Relaxed structures from a DFT study of Ga on Si's site at the 90° Shockley partial in Si (Fd-3m)

They can include metastable forms and reference structures, such as a clean host or a free molecule. Learned potentials proposed many of the starting structures, and made any amorphous part.

The defect in the dipole's cell (GaSi575, charge +1), relaxed in r2SCAN:
576
Lattice="18.8433 -18.9121 -0.0004 21.0148 18.9121 -0.0003 0 0 15.3992" pbc="T T T"
Si 16.448 -12.989 0.05
Si 23.081 -12.991 0.046
Si 18.665 -12.204 0.041
Si 25.256 -12.157 0.036
Si 11.938 -9.841 0.034
Si 14.171 -9.039 0
Si 9.708 -5.788 0.049
Si 30.714 5.819 0.049
Si 26.261 9.058 0.001
Si 21.792 9.85 -0.001
Si 28.499 9.861 0.034
Si 15.17 12.171 0.037
Si 21.759 12.213 0.044
Si 17.347 13.001 0.047
Si 21.007 -16.151 0.106
Si 16.549 -15.352 0.095
Si 7.477 -6.654 0.055
Si 9.697 -3.373 0.07
Si 31.779 -2.868 0.13
Si 5.071 -2.748 0.113
Si 35.347 2.761 0.111
Si 8.649 2.895 0.13
Ga 30.719 3.375 0.074
Si 4.344 3.567 0.105
Si 32.934 6.68 0.052
Si 23.975 12.998 0.053
Si 17.241 15.355 0.106
Si 23.872 15.359 0.099
Si 19.422 16.163 0.109
Si 37.941 -0.39 0.2
Si 2.482 0.402 0.2
Si 4.739 -0.393 0.265
Si 35.684 0.404 0.268
Si 31.347 -0.586 0.537
Si 9.09 0.618 0.534
Si 29.066 -0.603 1.413
Si 11.361 0.626 1.422
Si 15.745 -0.396 1.686
Si 22.416 -0.383 1.748
Si 18.006 0.394 1.747
Si 24.675 0.408 1.684
Si 26.372 -5.919 1.839
Si 26.437 -3.58 1.798
Si 13.15 -3.474 1.823
Si 19.901 -3.538 1.822
Si 28.651 -2.886 1.78
Si 15.449 -2.742 1.815
Si 22.135 -2.734 1.811
Si 18.288 2.745 1.81
Si 24.968 2.756 1.822
Si 11.778 2.908 1.78
Si 20.522 3.549 1.821
Si 27.263 3.476 1.807
Si 13.992 3.595 1.797
Si 14.055 5.935 1.84
Si 15.291 -9.838 1.929
Si 21.945 -9.842 1.916
Si 28.521 -9.796 1.862
Si 17.522 -9.055 1.917
Si 24.143 -9.036 1.905
Si 30.74 -6.784 1.857
Si 17.558 -6.69 1.873
Si 24.166 -6.69 1.862
Si 13.085 -5.854 1.878
Si 19.79 -5.9 1.863
Si 20.637 5.911 1.865
Si 27.348 5.861 1.876
Si 16.262 6.703 1.861
Si 22.869 6.7 1.873
Si 9.687 6.8 1.858
Si 16.285 9.049 1.906
Si 22.905 9.065 1.919
Si 11.906 9.812 1.862
Si 25.136 9.847 1.93
Si 18.482 9.853 1.918
Si 17.692 -16.14 2.028
Si 19.894 -15.351 2.022
Si 13.081 -13.02 1.976
Si 19.781 -12.992 1.972
Si 15.308 -12.212 1.968
Si 21.982 -12.199 1.964
Si 10.814 -9.023 1.959
Si 10.828 -6.62 1.962
Si 32.92 -5.976 1.966
Si 6.323 -5.885 1.986
Si 32.856 -3.644 2.041
Si 6.247 -3.513 2.025
Si 34.992 -2.76 2.043
Si 8.469 -2.649 2.031
Si 31.974 2.643 2.043
Si 5.44 2.768 2.041
Si 34.18 3.516 2.036
Si 7.57 3.66 2.042
Si 7.507 5.992 1.968
Si 29.601 6.65 1.951
Si 29.605 9.044 1.969
Si 18.445 12.21 1.967
Si 25.111 12.219 1.972
Si 20.645 13.003 1.975
Si 20.534 15.362 2.026
Si 22.736 16.152 2.032
Si 1.409 -0.399 2.118
Si 39.016 0.411 2.119
Si 34.622 -0.416 2.218
Si 5.807 0.42 2.214
Si 8.086 -0.313 2.394
Si 32.351 0.324 2.414
Si 12.375 -0.306 3.416
Si 28.056 0.324 3.411
Si 25.761 -0.388 3.583
Si 14.668 0.405 3.586
Si 29.65 -3.743 3.731
Si 16.552 -3.538 3.746
Si 23.207 -3.524 3.739
Si 18.812 -2.751 3.743
Si 25.428 -2.733 3.714
Si 12.026 -2.647 3.74
Si 19.084 -0.398 3.679
Si 21.338 0.409 3.678
Si 14.999 2.749 3.715
Si 28.407 2.667 3.727
Si 21.607 2.762 3.746
Si 17.22 3.538 3.738
Si 23.864 3.549 3.748
Si 10.775 3.757 3.73
Si 18.637 -9.838 3.847
Si 25.225 -9.823 3.835
Si 14.166 -9.049 3.849
Si 20.852 -9.047 3.836
Si 27.424 -9.046 3.788
Si 14.197 -6.667 3.808
Si 20.885 -6.686 3.793
Si 27.426 -6.726 3.768
Si 29.646 -6.048 3.769
Si 16.45 -5.902 3.793
Si 23.1 -5.883 3.782
Si 17.328 5.896 3.783
Si 23.977 5.913 3.795
Si 10.78 6.062 3.771
Si 13 6.74 3.768
Si 19.542 6.698 3.793
Si 26.233 6.676 3.802
Si 13.003 9.061 3.79
Si 19.576 9.059 3.839
Si 15.202 9.836 3.834
Si 21.791 9.85 3.848
Si 16.451 -12.986 3.898
Si 23.081 -12.991 3.895
Si 18.668 -12.201 3.891
Si 25.256 -12.158 3.886
Si 11.928 -9.849 3.882
Si 7.476 -6.648 3.908
Si 9.708 -5.787 3.899
Si 9.698 -3.372 3.92
Si 30.747 3.376 3.916
Si 30.717 5.795 3.887
Si 32.946 6.663 3.898
Si 26.26 9.058 3.852
Si 28.495 9.869 3.888
Si 15.17 12.171 3.886
Si 21.759 12.213 3.895
Si 17.347 13.002 3.898
Si 23.975 12.998 3.903
Si 23.872 15.359 3.949
Si 21.007 -16.151 3.956
Si 16.566 -15.347 3.951
Si 31.779 -2.889 3.983
Si 5.071 -2.748 3.963
Si 2.482 0.402 4.05
Si 35.37 2.765 3.961
Si 8.649 2.896 3.979
Si 4.344 3.567 3.954
Si 17.242 15.356 3.958
Si 19.422 16.163 3.959
Si 4.739 -0.393 4.115
Si 37.946 -0.391 4.051
Si 35.691 0.406 4.117
Si 31.34 -0.614 4.389
Si 9.09 0.618 4.384
Si 29.065 -0.612 5.268
Si 11.36 0.626 5.272
Si 15.744 -0.396 5.536
Si 24.683 0.409 5.532
Si 26.435 -3.581 5.648
Si 28.649 -2.893 5.63
Si 22.42 -0.381 5.596
Si 18.005 0.394 5.597
Si 11.777 2.908 5.63
Si 13.991 3.595 5.646
Si 28.521 -9.796 5.711
Si 30.74 -6.784 5.707
Si 17.559 -6.69 5.723
Si 24.166 -6.69 5.712
Si 13.084 -5.856 5.728
Si 19.791 -5.899 5.713
Si 26.371 -5.92 5.688
Si 13.149 -3.475 5.672
Si 19.903 -3.538 5.672
Si 15.448 -2.743 5.665
Si 22.138 -2.732 5.66
Si 18.286 2.745 5.661
Si 24.979 2.755 5.663
Si 20.519 3.55 5.672
Si 27.282 3.485 5.663
Si 14.055 5.934 5.689
Si 20.636 5.911 5.715
Si 27.343 5.865 5.726
Si 16.261 6.703 5.711
Si 22.869 6.7 5.723
Si 9.687 6.8 5.707
Si 11.906 9.811 5.712
Si 13.086 -13.016 5.831
Si 19.783 -12.991 5.822
Si 15.314 -12.21 5.818
Si 21.983 -12.198 5.814
Si 15.291 -9.837 5.779
Si 21.946 -9.841 5.766
Si 17.523 -9.055 5.767
Si 10.815 -9.026 5.809
Si 24.143 -9.036 5.755
Si 10.828 -6.622 5.811
Si 32.922 -5.981 5.818
Si 6.321 -5.882 5.838
Si 7.507 5.992 5.818
Si 29.602 6.629 5.804
Si 16.284 9.049 5.756
Si 29.61 9.035 5.809
Si 22.904 9.066 5.769
Si 25.135 9.847 5.78
Si 18.482 9.853 5.768
Si 18.444 12.21 5.817
Si 25.111 12.22 5.822
Si 20.644 13.003 5.825
Si 17.699 -16.139 5.881
Si 19.899 -15.349 5.875
Si 32.858 -3.65 5.894
Si 6.246 -3.511 5.876
Si 34.988 -2.754 5.892
Si 8.469 -2.649 5.881
Si 31.953 2.664 5.884
Si 5.441 2.768 5.889
Si 34.18 3.523 5.869
Si 7.572 3.66 5.891
Si 20.534 15.362 5.876
Si 22.736 16.152 5.882
Si 1.411 -0.399 5.969
Si 39.019 0.411 5.97
Si 34.619 -0.405 6.064
Si 5.807 0.421 6.063
Si 8.087 -0.313 6.244
Si 32.337 0.327 6.248
Si 12.374 -0.307 7.266
Si 28.055 0.319 7.265
Si 25.76 -0.39 7.434
Si 14.667 0.404 7.436
Si 19.085 -0.398 7.527
Si 21.341 0.409 7.526
Si 27.424 -9.045 7.638
Si 20.885 -6.686 7.643
Si 27.427 -6.725 7.618
Si 29.647 -6.047 7.619
Si 16.451 -5.902 7.643
Si 23.1 -5.883 7.632
Si 29.651 -3.741 7.582
Si 16.553 -3.538 7.596
Si 23.206 -3.524 7.589
Si 18.813 -2.751 7.592
Si 25.428 -2.734 7.565
Si 12.025 -2.648 7.589
Si 14.997 2.748 7.564
Si 28.401 2.662 7.587
Si 21.613 2.762 7.592
Si 17.217 3.538 7.587
Si 23.875 3.549 7.594
Si 10.774 3.757 7.58
Si 17.327 5.897 7.633
Si 23.977 5.913 7.644
Si 10.78 6.062 7.621
Si 13 6.74 7.618
Si 19.541 6.698 7.643
Si 13.003 9.06 7.64
Si 16.452 -12.986 7.75
Si 23.082 -12.99 7.745
Si 18.669 -12.202 7.741
Si 25.257 -12.157 7.736
Si 11.928 -9.849 7.734
Si 18.636 -9.839 7.697
Si 25.226 -9.822 7.685
Si 14.167 -9.049 7.7
Si 20.852 -9.047 7.686
Si 14.197 -6.667 7.658
Si 9.708 -5.788 7.749
Si 30.716 5.8 7.747
Si 26.232 6.677 7.657
Si 19.576 9.059 7.688
Si 26.26 9.058 7.701
Si 15.202 9.834 7.685
Si 21.791 9.85 7.698
Si 28.499 9.858 7.734
Si 15.171 12.169 7.738
Si 21.758 12.213 7.744
Si 17.346 13.004 7.747
Si 21.013 -16.15 7.805
Si 16.557 -15.348 7.795
Si 7.478 -6.655 7.754
Si 9.697 -3.373 7.77
Si 31.779 -2.881 7.83
Si 5.071 -2.746 7.813
Si 35.356 2.762 7.81
Si 8.649 2.896 7.83
Si 30.733 3.384 7.768
Si 4.348 3.568 7.804
Si 32.948 6.664 7.752
Si 23.975 12.998 7.752
Si 17.239 15.359 7.807
Si 23.873 15.359 7.799
Si 19.421 16.163 7.809
Si 37.944 -0.39 7.9
Si 2.484 0.403 7.9
Si 4.739 -0.391 7.965
Si 35.687 0.406 7.968
Si 31.339 -0.603 8.238
Si 9.09 0.618 8.234
Si 29.065 -0.611 9.125
Si 11.36 0.626 9.121
Si 15.744 -0.397 9.384
Si 22.419 -0.382 9.446
Si 18.005 0.394 9.445
Si 24.682 0.409 9.384
Si 26.372 -5.919 9.538
Si 26.435 -3.58 9.499
Si 13.149 -3.475 9.522
Si 19.902 -3.538 9.521
Si 28.65 -2.894 9.482
Si 15.448 -2.743 9.514
Si 22.138 -2.733 9.51
Si 18.286 2.745 9.508
Si 24.979 2.755 9.515
Si 11.777 2.909 9.48
Si 20.52 3.55 9.517
Si 27.281 3.484 9.524
Si 13.991 3.595 9.497
Si 14.055 5.935 9.539
Si 15.291 -9.837 9.63
Si 21.946 -9.841 9.616
Si 28.521 -9.796 9.561
Si 17.523 -9.055 9.617
Si 24.143 -9.035 9.604
Si 30.739 -6.785 9.557
Si 17.559 -6.689 9.573
Si 24.166 -6.69 9.562
Si 13.084 -5.855 9.578
Si 19.791 -5.899 9.563
Si 20.636 5.911 9.564
Si 27.343 5.865 9.58
Si 16.261 6.703 9.562
Si 22.869 6.701 9.573
Si 9.687 6.8 9.557
Si 16.284 9.048 9.607
Si 22.904 9.066 9.618
Si 11.906 9.811 9.562
Si 25.135 9.847 9.631
Si 18.481 9.853 9.617
Si 17.702 -16.139 9.724
Si 19.9 -15.349 9.719
Si 13.087 -13.015 9.685
Si 19.783 -12.991 9.673
Si 15.314 -12.21 9.669
Si 21.983 -12.198 9.664
Si 10.815 -9.026 9.661
Si 10.828 -6.622 9.661
Si 32.92 -5.978 9.667
Si 6.322 -5.883 9.683
Si 32.855 -3.646 9.743
Si 6.246 -3.512 9.723
Si 34.987 -2.753 9.742
Si 8.469 -2.649 9.731
Si 31.954 2.664 9.725
Si 5.441 2.768 9.741
Si 34.181 3.523 9.723
Si 7.571 3.66 9.742
Si 7.507 5.992 9.668
Si 29.601 6.63 9.666
Si 29.61 9.035 9.661
Si 18.444 12.21 9.666
Si 25.111 12.22 9.671
Si 20.644 13.003 9.675
Si 20.534 15.362 9.725
Si 22.736 16.152 9.731
Si 1.411 -0.399 9.818
Si 39.019 0.411 9.819
Si 34.618 -0.404 9.917
Si 5.807 0.421 9.914
Si 8.087 -0.313 10.094
Si 32.337 0.328 10.101
Si 12.375 -0.306 11.115
Si 28.055 0.323 11.12
Si 25.759 -0.389 11.287
Si 14.668 0.405 11.286
Si 29.65 -3.744 11.434
Si 16.552 -3.538 11.445
Si 23.206 -3.524 11.439
Si 18.812 -2.751 11.442
Si 25.428 -2.734 11.415
Si 12.026 -2.647 11.439
Si 19.083 -0.398 11.376
Si 21.337 0.409 11.375
Si 14.999 2.749 11.414
Si 28.404 2.664 11.446
Si 21.607 2.762 11.439
Si 17.221 3.538 11.437
Si 23.864 3.549 11.44
Si 10.775 3.757 11.431
Si 18.637 -9.838 11.547
Si 25.226 -9.823 11.535
Si 20.852 -9.047 11.535
Si 27.424 -9.047 11.488
Si 14.197 -6.667 11.508
Si 20.885 -6.686 11.493
Si 27.426 -6.726 11.468
Si 29.646 -6.048 11.47
Si 16.45 -5.902 11.493
Si 23.1 -5.883 11.481
Si 17.328 5.896 11.482
Si 23.977 5.914 11.493
Si 10.78 6.062 11.471
Si 13 6.74 11.468
Si 19.542 6.698 11.492
Si 26.232 6.676 11.511
Si 13.003 9.061 11.49
Si 19.576 9.059 11.538
Si 15.201 9.836 11.535
Si 21.791 9.85 11.548
Si 16.568 -15.347 11.638
Si 16.452 -12.985 11.601
Si 23.081 -12.991 11.596
Si 18.668 -12.201 11.591
Si 25.256 -12.158 11.586
Si 11.928 -9.849 11.585
Si 14.166 -9.049 11.55
Si 7.476 -6.649 11.601
Si 9.708 -5.787 11.598
Si 9.698 -3.372 11.619
Si 30.744 3.377 11.618
Si 30.716 5.796 11.606
Si 32.946 6.663 11.606
Si 26.26 9.059 11.551
Si 28.496 9.869 11.581
Si 15.17 12.172 11.588
Si 21.759 12.213 11.594
Si 17.346 13.002 11.596
Si 23.975 12.998 11.602
Si 23.872 15.359 11.648
Si 21.007 -16.151 11.656
Si 31.776 -2.881 11.679
Si 5.071 -2.748 11.662
Si 37.944 -0.39 11.748
Si 2.482 0.402 11.75
Si 35.373 2.766 11.657
Si 8.649 2.896 11.68
Si 4.343 3.567 11.655
Si 17.241 15.356 11.656
Si 19.422 16.163 11.658
Si 4.739 -0.393 11.815
Si 35.691 0.408 11.818
Si 31.337 -0.605 12.091
Si 9.09 0.618 12.084
Si 29.06 -0.609 12.981
Si 11.361 0.626 12.971
Si 15.745 -0.396 13.235
Si 24.675 0.408 13.234
Si 26.434 -3.582 13.35
Si 28.648 -2.893 13.331
Si 22.416 -0.382 13.294
Si 18.006 0.394 13.295
Si 11.778 2.908 13.33
Si 13.992 3.595 13.346
Si 28.521 -9.796 13.411
Si 30.74 -6.784 13.407
Si 17.558 -6.689 13.423
Si 24.165 -6.691 13.412
Si 13.085 -5.853 13.428
Si 19.79 -5.9 13.412
Si 26.371 -5.921 13.388
Si 13.15 -3.473 13.371
Si 19.901 -3.538 13.371
Si 15.449 -2.742 13.364
Si 22.135 -2.734 13.359
Si 18.288 2.745 13.359
Si 24.967 2.756 13.356
Si 20.522 3.549 13.369
Si 27.26 3.477 13.376
Si 14.055 5.935 13.389
Si 20.636 5.911 13.414
Si 27.348 5.862 13.43
Si 16.261 6.703 13.411
Si 22.869 6.7 13.423
Si 9.687 6.8 13.407
Si 11.906 9.812 13.412
Si 13.082 -13.019 13.539
Si 19.782 -12.992 13.523
Si 15.309 -12.211 13.519
Si 21.982 -12.199 13.514
Si 15.291 -9.837 13.48
Si 21.945 -9.842 13.466
Si 17.522 -9.055 13.466
Si 10.814 -9.023 13.511
Si 24.142 -9.036 13.454
Si 10.828 -6.62 13.511
Si 32.92 -5.975 13.517
Si 6.323 -5.885 13.535
Si 7.507 5.992 13.518
Si 29.602 6.648 13.52
Si 16.284 9.049 13.456
Si 29.606 9.043 13.502
Si 22.905 9.065 13.468
Si 25.136 9.847 13.481
Si 18.482 9.853 13.467
Si 18.445 12.21 13.515
Si 25.111 12.219 13.521
Si 20.645 13.003 13.525
Si 17.692 -16.14 13.578
Si 19.894 -15.351 13.573
Si 32.856 -3.642 13.593
Si 6.247 -3.513 13.574
Si 34.991 -2.758 13.59
Si 8.469 -2.649 13.581
Si 31.976 2.658 13.563
Si 5.44 2.768 13.59
Si 34.182 3.516 13.555
Si 7.57 3.66 13.592
Si 20.534 15.362 13.575
Si 22.736 16.152 13.581
Si 1.409 -0.399 13.668
Si 39.016 0.41 13.669
Si 34.62 -0.413 13.762
Si 5.807 0.42 13.763
Si 8.086 -0.313 13.944
Si 32.352 0.336 13.938
Si 12.375 -0.306 14.965
Si 28.02 0.321 14.968
Si 25.744 -0.405 15.135
Si 14.668 0.405 15.136
Si 19.085 -0.397 15.227
Si 21.339 0.41 15.226
Si 27.424 -9.045 15.338
Si 20.882 -6.689 15.343
Si 27.428 -6.724 15.318
Si 29.648 -6.043 15.319
Si 16.453 -5.898 15.343
Si 23.096 -5.888 15.331
Si 29.654 -3.738 15.283
Si 16.554 -3.535 15.296
Si 23.199 -3.531 15.289
Si 18.814 -2.749 15.292
Si 25.417 -2.743 15.265
Si 12.026 -2.648 15.289
Si 28.375 2.646 15.28
Si 14.999 2.749 15.264
Si 21.612 2.763 15.292
Si 17.221 3.538 15.287
Si 23.872 3.548 15.294
Si 10.775 3.757 15.28
Si 17.328 5.896 15.332
Si 23.978 5.913 15.343
Si 10.78 6.062 15.321
Si 13 6.74 15.318
Si 19.542 6.698 15.342
Si 13.003 9.061 15.339
Si 18.634 -9.841 15.396
Si 25.226 -9.822 15.385
Si 20.849 -9.05 15.385
Si 14.201 -6.661 15.357
Si 26.233 6.676 15.356
Si 19.576 9.06 15.388
Si 15.202 9.836 15.384
